Relaxed structures from a DFT study of interstitial Cr in Si (Fd-3m)

They can include metastable forms and reference structures, such as a clean host or a free molecule. Learned potentials proposed many of the starting structures, and made any amorphous part.

A periodic cell (CrSi256, charge +1, net moment 5 μB), relaxed in HSE06:
257
Lattice="-10.8781 10.8781 10.8781 10.8781 -10.8781 10.8781 10.8781 10.8781 -10.8781" pbc="T T T"
Si 9.517 9.519 -9.518
Si 10.875 8.158 -8.159
Si 8.158 10.878 -8.159
Si 9.517 6.799 -6.798
Si 6.8 9.519 -6.798
Si 12.232 9.518 -6.799
Si 9.516 12.237 -6.798
Si 5.44 5.439 -5.438
Si 10.876 5.439 -5.44
Si 8.158 8.159 -5.439
Si 13.59 8.158 -5.44
Si 5.441 10.878 -5.439
Si 10.874 10.878 -5.439
Si 9.517 4.079 -4.08
Si 14.955 4.076 -4.078
Si 6.799 6.799 -4.08
Si 12.234 6.797 -4.078
Si 4.084 9.518 -4.079
Si 9.516 9.519 -4.08
Si 6.8 12.237 -4.08
Si 4.081 14.959 -4.078
Si 10.878 2.72 -2.722
Si 2.729 5.429 -2.715
Si 8.159 5.44 -2.721
Si 13.597 5.439 -2.722
Si 5.441 8.158 -2.719
Si 10.877 8.161 -2.722
Si 2.726 10.877 -2.719
Si 8.158 10.878 -2.719
Si 5.439 13.595 -2.722
Si 4.077 1.361 -1.362
Si 1.359 4.076 -1.359
Si 6.797 4.081 -1.363
Si 12.237 4.08 -1.363
Si 17.675 4.077 -1.358
Si 4.082 6.799 -1.359
Si 9.516 6.804 -1.365
Si 14.953 6.795 -1.356
Si 6.799 9.519 -1.36
Si 12.234 9.518 -1.358
Si 4.081 12.239 -1.358
Si 1.363 14.961 -1.356
Si 6.8 14.952 -1.365
Si 1.377 9.526 -1.341
Si 16.318 0.001 0
Si 21.754 -0.001 0
Si 2.719 2.717 0
Si 8.159 2.72 -0.007
Si 13.607 2.724 -0.01
Si 0.004 5.429 0.01
Si 5.441 5.439 0
Si 10.882 5.45 -0.01
Si 2.729 8.154 0.011
Si 8.159 8.16 0
Si 0 10.877 0.007
Si 5.44 10.878 0.001
Si 2.719 13.595 0
Si 8.157 13.596 0
Si 5.434 16.307 -0.01
Si 2.708 19.032 -0.01
Si 12.256 1.352 1.342
Si 9.51 4.098 1.341
Si 14.96 -1.36 1.358
Si 1.356 1.361 1.359
Si 6.79 1.368 1.353
Si 17.677 1.359 1.36
Si -1.362 4.074 1.365
Si 4.075 4.083 1.356
Si 14.96 4.08 1.36
Si 1.359 6.799 1.363
Si 6.797 6.802 1.359
Si 12.237 6.802 1.36
Si -1.36 9.518 1.365
Si 4.084 9.52 1.365
Si 9.517 9.519 1.36
Si 1.36 12.239 1.363
Si 6.799 12.237 1.36
Si -1.36 14.959 1.363
Si 4.078 14.954 1.36
Si 1.356 17.677 1.36
Si 16.317 -2.717 2.722
Si 2.712 -0.001 2.719
Si 8.158 0 2.69
Si 13.604 0.001 2.719
Si -0.002 2.717 2.722
Si 5.434 2.724 2.716
Si 16.319 2.72 2.719
Si 10.932 2.775 2.665
Si -2.72 5.439 2.721
Si 2.719 5.439 2.722
Si 8.159 5.446 2.719
Si 13.607 5.45 2.715
Si 0 8.158 2.722
Si 5.441 8.16 2.722
Si 10.878 8.161 2.719
Si -2.72 10.878 2.723
Si 2.719 10.878 2.721
Si 8.158 10.878 2.72
Si -0.003 13.595 2.72
Si 5.438 13.595 2.719
Si -2.721 16.318 2.721
Si 2.708 16.307 2.715
Si 6.729 -1.429 4.01
Si 9.587 1.429 4.01
Si 14.96 -4.081 4.079
Si 12.245 -1.368 4.071
Si 4.071 1.368 4.071
Si 14.962 1.36 4.079
Si -4.079 4.079 4.08
Si 1.356 4.081 4.079
Si 6.79 4.087 4.071
Si 12.256 4.098 4.087
Si -1.361 6.799 4.08
Si 4.077 6.802 4.079
Si 9.518 6.804 4.079
Si -4.079 9.519 4.081
Si 1.359 9.519 4.08
Si 6.799 9.52 4.08
Si -1.361 12.237 4.081
Si 4.079 12.237 4.08
Si 9.517 12.236 4.08
Si -4.079 14.958 4.08
Si 1.354 14.952 4.081
Si 6.798 14.953 4.079
Si 4.06 17.659 4.087
Si 8.158 -2.749 5.439
Si 13.604 -2.72 5.44
Si 5.409 0 5.439
Cr 8.158 0 5.439
Si 10.907 0 5.439
Si -2.72 2.72 5.439
Si 2.712 2.72 5.44
Si 8.158 2.749 5.439
Si 13.604 2.72 5.438
Si -5.438 5.44 5.439
Si -0.002 5.44 5.44
Si 5.438 5.446 5.44
Si 10.878 5.446 5.438
Si -2.72 8.159 5.439
Si 2.718 8.16 5.44
Si 8.158 8.162 5.439
Si -5.44 10.878 5.439
Si -0.001 10.878 5.439
Si 5.438 10.878 5.439
Si -2.72 13.598 5.439
Si 2.718 13.596 5.439
Si 8.158 13.595 5.439
Si 5.438 16.31 5.438
Si 6.79 -4.087 6.807
Si 12.256 -4.098 6.792
Si 4.071 -1.368 6.807
Si 1.354 1.36 6.799
Si 12.245 1.368 6.807
Si -1.361 4.079 6.798
Si 4.06 4.098 6.792
Si 9.526 4.087 6.807
Si -4.079 6.799 6.798
Si 1.354 6.804 6.797
Si 6.798 6.804 6.799
Si 12.239 6.802 6.8
Si -6.8 9.519 6.798
Si -1.361 9.519 6.797
Si 4.079 9.519 6.798
Si 9.517 9.52 6.798
Si -4.079 12.237 6.797
Si 1.359 12.237 6.798
Si 6.799 12.236 6.798
Si -6.794 14.952 6.797
Si 9.587 -1.429 6.868
Si 6.729 1.429 6.869
Si 10.878 -8.161 8.159
Si 8.159 -5.446 8.159
Si 10.932 -2.774 8.214
Si 5.434 -2.723 8.163
Si 2.712 0.001 8.159
Si 8.158 0 8.188
Si -0.003 2.72 8.159
Si 10.881 2.724 8.163
Si 5.383 2.775 8.214
Si -2.721 5.439 8.157
Si 2.708 5.45 8.163
Si 8.157 5.446 8.159
Si 13.597 5.439 8.156
Si -5.441 8.158 8.156
Si -0.003 8.161 8.158
Si 5.438 8.161 8.159
Si 10.875 8.16 8.156
Si -2.72 10.878 8.156
Si 2.719 10.879 8.157
Si 8.158 10.878 8.159
Si -5.437 13.595 8.158
Si 5.441 13.597 8.156
Si 9.517 -9.519 9.519
Si 9.51 -4.098 9.537
Si 6.79 -1.368 9.526
Si -1.361 1.359 9.519
Si 4.06 1.352 9.537
Si 9.526 1.368 9.526
Si 1.356 4.08 9.519
Si 6.806 4.098 9.537
Si -6.8 6.799 9.515
Si -1.36 6.797 9.516
Si 4.078 6.802 9.519
Si 9.518 6.802 9.52
Si -4.08 9.518 9.514
Si 1.36 9.518 9.516
Si 6.799 9.519 9.519
Si 12.232 9.52 9.513
Si -1.36 12.238 9.514
Si 4.084 12.236 9.513
Si 8.159 -8.16 10.879
Si 5.441 -5.439 10.878
Si 2.719 -2.717 10.878
Si 8.159 -2.72 10.885
Si -0.002 0.001 10.879
Si 5.438 0.001 10.885
Si 2.708 2.724 10.889
Si 8.157 2.72 10.885
Si -0.003 5.439 10.878
Si 5.434 5.45 10.889
Si 10.875 5.439 10.878
Si -2.722 8.158 10.871
Si 2.719 8.161 10.878
Si 8.157 8.16 10.879
Si -5.44 10.877 10.871
Si 0 10.879 10.871
Si 6.797 -4.081 12.241
Si 4.077 -1.36 12.241
Si 1.354 1.358 12.243
Si 6.798 1.36 12.243
Si -1.36 4.076 12.237
Si 4.078 4.08 12.241
Si -4.073 6.78 12.22
Si 1.363 6.795 12.234
Si 6.8 6.804 12.243
Si -6.818 9.526 12.22
Si -1.352 9.51 12.231
Si -5.495 8.104 13.543
Si 5.441 -2.717 13.599
Si 2.718 0.001 13.599
Si -0.003 2.719 13.601
Si 5.438 2.72 13.601
Si -2.721 5.432 13.597
Si 2.719 5.439 13.6
Si 0.003 8.155 13.594
Si -1.352 6.792 14.949
Si 4.084 -4.074 14.959
Si 1.359 -1.359 14.958
Si 4.079 1.359 14.958
Si 1.36 4.077 14.957
Si 2.719 -2.718 16.317
Si -0.001 0 16.317
Si 2.719 2.718 16.318
Si 0 5.432 16.319
Si 1.359 1.359 17.676
Si -1.36 4.074 17.677
Si 2.718 -0.001 19.035

A periodic cell (CrSi256, charge +1, net moment 5 μB), relaxed in DD-r2SCAN (8.5% exact exchange):
257
Lattice="-10.8755 10.8755 10.8755 10.8755 -10.8755 10.8755 10.8755 10.8755 -10.8755" pbc="T T T"
Si 10.873 10.875 -10.875
Si 9.515 9.517 -9.516
Si 10.872 8.156 -8.157
Si 8.156 10.875 -8.156
Si 9.515 6.797 -6.796
Si 6.798 9.517 -6.796
Si 12.23 9.516 -6.797
Si 9.514 12.234 -6.796
Si 5.438 5.437 -5.437
Si 10.873 5.437 -5.438
Si 8.156 8.157 -5.437
Si 13.587 8.156 -5.439
Si 5.44 10.875 -5.437
Si 10.872 10.875 -5.437
Si 9.515 4.078 -4.078
Si 14.952 4.076 -4.077
Si 6.797 6.797 -4.078
Si 12.232 6.796 -4.077
Si 4.082 9.516 -4.078
Si 9.514 9.517 -4.078
Si 6.798 12.234 -4.079
Si 4.08 14.955 -4.077
Si 10.875 2.72 -2.721
Si 2.728 5.428 -2.714
Si 8.156 5.438 -2.72
Si 13.594 5.438 -2.721
Si 5.44 8.156 -2.718
Si 10.874 8.159 -2.721
Si 2.724 10.874 -2.718
Si 8.156 10.875 -2.718
Si 5.438 13.592 -2.721
Si 4.076 1.36 -1.361
Si 1.359 4.075 -1.359
Si 6.796 4.079 -1.361
Si 12.234 4.079 -1.362
Si 17.671 4.076 -1.358
Si 4.081 6.797 -1.359
Si 9.514 6.802 -1.364
Si 14.949 6.794 -1.355
Si 6.797 9.517 -1.359
Si 12.232 9.515 -1.358
Si 4.08 12.236 -1.358
Si 6.798 14.949 -1.364
Si 1.362 14.957 -1.355
Si 1.376 9.523 -1.341
Si 16.314 0.001 0
Si 2.718 2.717 0.001
Si 8.157 2.719 -0.006
Si 13.604 2.723 -0.01
Si 0.004 5.428 0.01
Si 5.439 5.438 0.001
Si 10.879 5.448 -0.01
Si 2.728 8.152 0.01
Si 8.156 8.158 0
Si -0.001 10.874 0.007
Si 5.438 10.875 0.001
Si 2.718 13.592 0
Si 8.155 13.593 0
Si 5.433 16.303 -0.01
Si 2.708 19.028 -0.01
Si 12.252 1.352 1.342
Si 9.508 4.096 1.342
Si 14.955 -1.36 1.359
Si 1.356 1.36 1.359
Si 6.788 1.367 1.354
Si 17.672 1.359 1.36
Si -1.362 4.073 1.365
Si 4.074 4.082 1.356
Si 14.956 4.079 1.36
Si 1.359 6.797 1.363
Si 6.796 6.8 1.359
Si 12.234 6.801 1.36
Si -1.36 9.516 1.364
Si 4.082 9.518 1.365
Si 9.515 9.517 1.36
Si 1.36 12.236 1.362
Si 6.797 12.234 1.36
Si -1.36 14.955 1.362
Si 4.077 14.95 1.36
Si 1.355 17.672 1.36
Si 16.313 -2.716 2.722
Si 2.712 -0.001 2.719
Si 8.156 0 2.693
Si 13.6 0.001 2.719
Si -0.002 2.716 2.722
Si 5.433 2.723 2.715
Si 16.315 2.72 2.719
Si 10.927 2.771 2.667
Si -2.719 5.437 2.721
Si 2.718 5.438 2.722
Si 8.157 5.444 2.719
Si 13.604 5.448 2.715
Si 0 8.156 2.722
Si 5.44 8.157 2.722
Si 10.875 8.159 2.719
Si -2.72 10.875 2.722
Si 2.718 10.875 2.721
Si 8.156 10.875 2.719
Si -0.003 13.592 2.72
Si 5.436 13.592 2.719
Si -2.72 16.314 2.721
Si 2.708 16.303 2.715
Si 6.729 -1.427 4.011
Si 9.583 1.427 4.011
Si 14.955 -4.079 4.078
Si 12.24 -1.367 4.071
Si 4.072 1.367 4.071
Si 14.958 1.36 4.079
Si -4.079 4.078 4.079
Si 1.356 4.079 4.078
Si 6.788 4.084 4.071
Si 12.252 4.096 4.086
Si -1.361 6.797 4.079
Si 4.076 6.8 4.078
Si 9.515 6.802 4.079
Si -4.078 9.517 4.08
Si 1.359 9.517 4.079
Si 6.797 9.517 4.079
Si -1.361 12.234 4.08
Si 4.077 12.234 4.079
Si 9.515 12.233 4.079
Si 1.354 14.949 4.08
Si 6.796 14.949 4.079
Si -4.079 14.954 4.079
Si 4.06 17.655 4.086
Si 8.156 -2.745 5.438
Si 13.6 -2.719 5.44
Si 5.41 0 5.438
Cr 8.156 0 5.438
Si 10.901 0 5.438
Si -2.72 2.719 5.438
Si 2.712 2.719 5.44
Si 8.156 2.745 5.438
Si 13.6 2.719 5.437
Si -5.437 5.438 5.438
Si -0.002 5.438 5.439
Si 5.437 5.444 5.44
Si 10.875 5.444 5.437
Si -2.72 8.156 5.438
Si 2.718 8.158 5.439
Si 8.156 8.159 5.438
Si -5.439 10.875 5.438
Si -0.001 10.875 5.438
Si 5.437 10.875 5.438
Si -2.72 13.594 5.438
Si 2.718 13.593 5.438
Si 8.156 13.591 5.438
Si 5.437 16.307 5.437
Si 6.788 -4.084 6.806
Si 12.252 -4.096 6.791
Si 4.071 -1.368 6.806
Si 1.354 1.36 6.798
Si 12.24 1.367 6.806
Si -1.361 4.078 6.797
Si 4.06 4.096 6.791
Si 9.523 4.084 6.806
Si -4.079 6.797 6.797
Si 1.354 6.802 6.796
Si 6.796 6.802 6.798
Si 12.235 6.8 6.798
Si -6.798 9.517 6.797
Si -1.361 9.517 6.796
Si 4.077 9.517 6.797
Si 9.515 9.517 6.797
Si -4.078 12.234 6.796
Si 1.359 12.234 6.797
Si 6.797 12.233 6.797
Si -6.793 14.949 6.796
Si 9.583 -1.427 6.865
Si 6.729 1.427 6.865
Si 10.875 -8.159 8.158
Si 8.157 -5.444 8.157
Si 10.927 -2.772 8.21
Si 5.433 -2.723 8.161
Si 2.712 0.001 8.157
Si 8.156 0 8.184
Si -0.003 2.719 8.158
Si 10.879 2.723 8.161
Si 5.384 2.771 8.21
Si -2.72 5.437 8.156
Si 2.708 5.448 8.161
Si 8.154 5.444 8.157
Si 13.593 5.438 8.155
Si -5.439 8.156 8.154
Si -0.003 8.159 8.156
Si 5.436 8.159 8.158
Si 10.872 8.157 8.154
Si -8.158 10.875 8.156
Si -2.72 10.875 8.154
Si 2.718 10.876 8.156
Si 8.156 10.875 8.157
Si -5.436 13.592 8.156
Si 5.44 13.594 8.154
Si 9.515 -9.517 9.517
Si 9.508 -4.096 9.534
Si 6.788 -1.367 9.523
Si -1.361 1.359 9.517
Si 4.06 1.352 9.534
Si 9.523 1.367 9.523
Si 1.355 4.079 9.517
Si 6.803 4.096 9.534
Si -6.798 6.797 9.513
Si -1.36 6.796 9.514
Si 4.077 6.801 9.517
Si 9.516 6.8 9.518
Si -4.079 9.516 9.512
Si 1.36 9.515 9.514
Si 6.797 9.517 9.517
Si 12.229 9.518 9.512
Si -1.36 12.235 9.512
Si 4.082 12.233 9.512
Si 8.156 -8.158 10.876
Si 5.439 -5.438 10.876
Si 2.718 -2.717 10.876
Si 8.157 -2.719 10.882
Si -0.002 0.001 10.876
Si 5.437 0.001 10.882
Si 2.708 2.723 10.886
Si 8.154 2.719 10.882
Si -0.003 5.438 10.876
Si 5.433 5.448 10.886
Si 10.872 5.438 10.876
Si -2.721 8.156 10.87
Si 2.718 8.159 10.876
Si 8.155 8.158 10.876
Si -5.439 10.874 10.87
Si -0.001 10.877 10.87
Si 6.796 -4.079 12.238
Si 4.076 -1.36 12.238
Si 1.354 1.358 12.24
Si 6.796 1.36 12.24
Si -1.36 4.076 12.234
Si 4.077 4.079 12.239
Si -4.072 6.779 12.218
Si 1.362 6.794 12.232
Si 6.798 6.802 12.24
Si -6.816 9.523 12.218
Si -1.352 9.508 12.229
Si -5.491 8.104 13.542
Si 5.44 -2.716 13.596
Si 2.718 0.001 13.596
Si -0.003 2.718 13.597
Si 5.436 2.72 13.597
Si -2.721 5.432 13.595
Si 2.718 5.438 13.597
Si 0.003 8.153 13.591
Si -1.352 6.791 14.946
Si 4.082 -4.074 14.956
Si 1.359 -1.359 14.955
Si 4.077 1.359 14.955
Si 1.36 4.076 14.954
Si 2.718 -2.718 16.313
Si -0.001 0 16.314
Si 2.718 2.717 16.314
Si -0.001 5.432 16.315
Si 1.359 1.359 17.673
Si -1.36 4.074 17.673

A periodic cell (CrSi256, charge +1, net moment 5 μB), relaxed in r2SCAN:
257
Lattice="-10.8885 10.8885 10.8885 10.8885 -10.8885 10.8885 10.8885 10.8885 -10.8885" pbc="T T T"
Si 10.887 10.888 -10.888
Si 9.526 9.528 -9.527
Si 10.885 8.166 -8.167
Si 8.166 10.888 -8.166
Si 9.526 6.805 -6.804
Si 6.806 9.528 -6.804
Si 12.244 9.527 -6.805
Si 9.525 12.249 -6.804
Si 5.445 5.444 -5.443
Si 10.887 5.444 -5.444
Si 8.166 8.166 -5.444
Si 13.604 8.167 -5.445
Si 5.446 10.888 -5.444
Si 10.885 10.888 -5.444
Si 9.526 4.083 -4.083
Si 14.97 4.081 -4.082
Si 6.805 6.805 -4.083
Si 12.247 6.804 -4.082
Si 4.087 9.527 -4.083
Si 9.525 9.528 -4.083
Si 6.806 12.249 -4.083
Si 4.084 14.972 -4.082
Si 10.888 2.723 -2.724
Si 2.731 5.435 -2.717
Si 8.166 5.444 -2.723
Si 13.61 5.444 -2.724
Si 5.446 8.166 -2.721
Si 10.887 8.169 -2.724
Si 2.727 10.887 -2.722
Si 8.166 10.888 -2.721
Si 5.444 13.608 -2.724
Si 4.082 1.362 -1.363
Si 1.361 4.08 -1.36
Si 6.804 4.084 -1.363
Si 12.249 4.083 -1.364
Si 17.692 4.081 -1.36
Si 4.086 6.805 -1.36
Si 9.525 6.81 -1.365
Si 14.967 6.802 -1.357
Si 6.805 9.528 -1.36
Si 12.247 9.527 -1.36
Si 4.084 12.25 -1.36
Si 1.364 14.975 -1.357
Si 6.806 14.967 -1.365
Si 1.377 9.535 -1.344
Si 16.333 0.001 0
Si 2.722 2.72 0.001
Si 8.167 2.722 -0.005
Si 13.619 2.727 -0.009
Si 0.004 5.435 0.01
Si 5.446 5.444 0.001
Si 10.892 5.454 -0.009
Si 2.731 8.162 0.01
Si 8.166 8.167 0
Si -0.001 10.887 0.006
Si 5.445 10.888 0.001
Si 2.721 13.608 0
Si 8.165 13.609 0
Si 5.439 16.323 -0.009
Si 2.712 19.05 -0.009
Si 12.266 1.354 1.345
Si 9.519 4.1 1.345
Si 14.973 -1.362 1.361
Si 1.358 1.362 1.361
Si 6.797 1.368 1.357
Si 17.693 1.361 1.361
Si -1.364 4.079 1.366
Si 4.079 4.087 1.358
Si 14.974 4.083 1.361
Si 1.361 6.805 1.365
Si 6.804 6.807 1.361
Si 12.249 6.809 1.361
Si -1.362 9.527 1.366
Si 4.087 9.529 1.366
Si 9.526 9.528 1.361
Si 6.805 12.249 1.361
Si 1.361 12.25 1.364
Si -1.361 14.972 1.364
Si 4.082 14.968 1.361
Si 1.357 17.693 1.361
Si 16.333 -2.72 2.725
Si 2.716 -0.001 2.723
Si 8.166 0 2.7
Si 13.615 0.001 2.723
Si -0.001 2.72 2.725
Si 5.44 2.726 2.719
Si 16.334 2.723 2.722
Si 10.939 2.773 2.671
Si -2.722 5.444 2.724
Si 2.722 5.444 2.725
Si 8.167 5.45 2.723
Si 13.619 5.454 2.718
Si 0 8.166 2.725
Si 5.446 8.167 2.725
Si 10.888 8.169 2.722
Si -2.723 10.888 2.725
Si 2.721 10.888 2.724
Si 8.166 10.888 2.722
Si -0.003 13.608 2.723
Si 5.443 13.608 2.722
Si -2.723 16.333 2.724
Si 2.712 16.323 2.718
Si 6.739 -1.427 4.018
Si 9.592 1.427 4.018
Si 14.973 -4.084 4.083
Si 12.253 -1.368 4.076
Si 4.078 1.368 4.076
Si 14.975 1.361 4.084
Si -4.083 4.083 4.084
Si 1.358 4.084 4.083
Si 6.797 4.087 4.076
Si 12.266 4.1 4.091
Si -1.362 6.805 4.084
Si 4.082 6.807 4.083
Si 9.527 6.81 4.084
Si -4.083 9.528 4.085
Si 1.36 9.528 4.084
Si 6.805 9.529 4.084
Si -1.363 12.249 4.085
Si 4.082 12.249 4.084
Si 9.526 12.248 4.084
Si -4.084 14.972 4.084
Si 1.356 14.967 4.085
Si 6.804 14.967 4.084
Si 4.065 17.677 4.091
Si 8.166 -2.745 5.445
Si 13.615 -2.722 5.446
Si 5.421 0 5.445
Cr 8.166 0 5.445
Si 10.911 0 5.445
Si -2.723 2.722 5.445
Si 2.716 2.722 5.446
Si 8.166 2.745 5.445
Si 13.615 2.722 5.443
Si -5.444 5.444 5.444
Si -0.002 5.444 5.445
Si 5.444 5.45 5.446
Si 10.887 5.45 5.443
Si -2.723 8.166 5.445
Si 2.721 8.167 5.445
Si 8.166 8.169 5.445
Si -5.445 10.888 5.445
Si -0.001 10.888 5.445
Si 5.443 10.888 5.445
Si -2.723 13.611 5.445
Si 2.721 13.609 5.444
Si 8.166 13.608 5.445
Si 5.444 16.327 5.443
Si 6.797 -4.087 6.813
Si 12.266 -4.1 6.799
Si 4.078 -1.368 6.813
Si 1.356 1.361 6.806
Si 12.253 1.368 6.813
Si -1.362 4.083 6.805
Si 4.065 4.1 6.799
Si 9.534 4.087 6.813
Si -4.083 6.805 6.805
Si 1.356 6.81 6.804
Si 6.804 6.81 6.806
Si 12.249 6.807 6.806
Si -6.806 9.528 6.805
Si -1.363 9.528 6.804
Si 4.082 9.528 6.805
Si 9.526 9.529 6.805
Si -4.083 12.249 6.804
Si 1.36 12.249 6.805
Si 6.805 12.248 6.805
Si -6.802 14.967 6.804
Si 9.592 -1.427 6.871
Si 6.739 1.427 6.871
Si 10.888 -8.169 8.167
Si 8.167 -5.45 8.166
Si 10.939 -2.773 8.218
Si 5.44 -2.726 8.171
Si 2.716 0.001 8.166
Si 8.166 0 8.19
Si -0.003 2.723 8.167
Si 10.891 2.726 8.171
Si 5.392 2.773 8.218
Si -2.723 5.444 8.166
Si 8.164 5.45 8.167
Si 13.61 5.444 8.165
Si 2.712 5.454 8.171
Si -5.446 8.166 8.164
Si -0.003 8.169 8.166
Si 5.443 8.169 8.167
Si 10.885 8.167 8.164
Si -8.167 10.888 8.166
Si -2.723 10.888 8.164
Si 2.721 10.889 8.166
Si 8.166 10.888 8.167
Si -5.443 13.608 8.166
Si 5.446 13.61 8.164
Si 9.526 -9.528 9.528
Si 9.519 -4.1 9.545
Si 6.797 -1.368 9.532
Si -1.362 1.361 9.528
Si 4.065 1.354 9.545
Si 9.534 1.368 9.532
Si 1.357 4.083 9.528
Si 6.812 4.1 9.545
Si -6.806 6.805 9.524
Si -1.361 6.804 9.526
Si 4.082 6.809 9.528
Si 9.527 6.807 9.529
Si -4.084 9.527 9.524
Si 1.361 9.527 9.526
Si 6.805 9.528 9.528
Si 12.244 9.529 9.523
Si -1.362 12.25 9.524
Si 4.087 12.248 9.523
Si 8.166 -8.167 10.889
Si 5.446 -5.444 10.889
Si 2.722 -2.72 10.889
Si 8.167 -2.722 10.894
Si -0.002 0 10.889
Si 5.444 0.001 10.894
Si 2.712 2.727 10.899
Si 8.164 2.722 10.894
Si -0.003 5.444 10.889
Si 10.885 5.444 10.889
Si 5.439 5.454 10.899
Si -2.724 8.167 10.884
Si 2.721 8.169 10.889
Si 8.165 8.167 10.889
Si -5.445 10.887 10.884
Si -0.001 10.89 10.884
Si -1.361 4.081 12.249
Si -4.077 6.788 12.233
Si 1.364 6.802 12.247
Si -6.823 9.535 12.233
Si -1.355 9.52 12.246
Si 6.804 -4.084 12.252
Si 4.082 -1.362 12.252
Si 1.356 1.359 12.254
Si 6.804 1.361 12.254
Si 4.082 4.083 12.253
Si 6.806 6.81 12.254
Si 5.446 -2.72 13.612
Si 2.721 0 13.612
Si -0.003 2.721 13.614
Si 5.443 2.723 13.613
Si -2.724 5.439 13.611
Si 2.721 5.444 13.613
Si -5.496 8.115 13.56
Si 0.003 8.162 13.607
Si 4.087 -4.079 14.974
Si 1.36 -1.361 14.973
Si 4.082 1.361 14.973
Si 1.361 4.081 14.971
Si -1.355 6.801 14.965
Si 2.722 -2.721 16.333
Si -0.001 0 16.333
Si 2.721 2.721 16.334
Si -0.001 5.439 16.334
Si 1.36 1.361 17.694
Si -1.362 4.079 17.694
